Relaxed structures: In0.1875Ga0.8125As0.3125Sb0.6875/GaSb on InAs(001)

Each layer is strained to the substrate's lattice, and an alloy is one quasirandom cell.

A superlattice of the two layers (As6Ga44In4Sb42), relaxed in r2SCAN:
96
Lattice="8.6069 0 0 0 8.6069 0 0 0 36.4058" pbc="T T T"
Ga 4.283 0 0.716
Ga 4.298 4.303 0.691
In 0.026 0.034 0.753
Ga 0.006 4.27 0.76
Sb 6.417 4.286 2.247
Sb 6.352 0.019 2.312
Sb 2.192 4.277 2.275
Sb 2.26 0.025 2.394
Ga 6.327 2.162 3.834
Ga 2.191 6.418 3.818
Ga 6.417 6.446 3.761
Ga 2.289 2.189 3.924
As 4.356 2.152 5.346
Sb 8.568 2.219 5.258
Sb 8.581 6.392 5.254
Sb 4.33 6.457 5.355
Ga 4.414 4.202 6.742
Ga 4.338 0.103 6.82
Ga 8.468 4.306 6.834
In 8.582 0.003 6.93
Sb 2.179 4.225 8.147
As 2.287 0.093 8.244
As 6.394 4.302 8.24
As 6.323 0.002 8.336
Ga 6.407 2.177 9.6
Ga 2.204 2.092 9.662
Ga 6.318 6.433 9.668
In 2.29 6.521 9.732
Sb 8.595 2.203 11.073
Sb 4.325 2.159 11.212
Sb 8.501 6.388 11.174
As 4.42 6.457 11.274
Ga 8.598 4.255 12.712
Ga 4.334 4.394 12.663
Ga 4.366 8.526 12.666
In 8.57 0.036 12.783
Sb 2.184 4.306 14.208
Sb 6.439 4.279 14.253
Sb 2.289 8.602 14.289
Sb 6.334 0.015 14.388
Ga 2.293 2.171 15.805
Ga 2.172 6.433 15.766
Ga 6.441 6.417 15.792
Ga 6.315 2.184 15.877
Sb 0.016 2.155 17.233
As 4.286 2.177 17.313
Sb 4.299 6.419 17.312
Sb 0.01 6.451 17.277
Ga 4.298 0.093 18.708
Ga 0.005 0.015 18.775
Ga 4.293 4.199 18.764
Ga 0.009 4.287 18.783
Sb 2.167 0.021 20.278
Sb 6.439 0.024 20.266
Sb 2.156 4.277 20.305
Sb 6.45 4.275 20.285
Ga 2.148 2.142 21.84
Ga 6.459 2.144 21.832
Ga 2.172 6.46 21.79
Ga 6.434 6.458 21.778
Sb 4.306 6.457 23.338
Sb 8.604 6.458 23.3
Sb 4.305 2.149 23.352
Sb 8.605 2.147 23.356
Ga 4.304 4.306 24.868
Ga 8.605 4.315 24.855
Ga 4.304 8.603 24.87
Ga 8.605 8.594 24.857
Sb 2.148 4.309 26.391
Sb 6.458 4.308 26.392
Sb 2.146 8.602 26.388
Sb 6.46 8.602 26.389
Ga 2.146 2.149 27.915
Ga 6.459 2.148 27.914
Ga 2.147 6.458 27.922
Ga 6.458 6.459 27.921
Sb 4.304 2.142 29.44
Sb 8.605 2.151 29.449
Sb 4.304 6.467 29.438
Sb 8.605 6.457 29.454
Ga 4.305 4.309 30.942
Ga 8.605 0.002 30.983
Ga 8.604 4.303 30.979
Ga 4.304 8.604 30.99
Sb 2.17 4.309 32.476
Sb 6.434 4.31 32.489
Sb 2.146 8.605 32.519
Sb 6.459 8.605 32.525
Ga 2.173 2.174 34.016
Ga 6.432 2.171 34.029
Ga 2.151 6.436 34.033
Ga 6.451 6.441 34.05
Sb 0.006 2.241 35.502
Sb 4.295 2.147 35.58
Sb 0.007 6.367 35.565
Sb 4.292 6.459 35.579
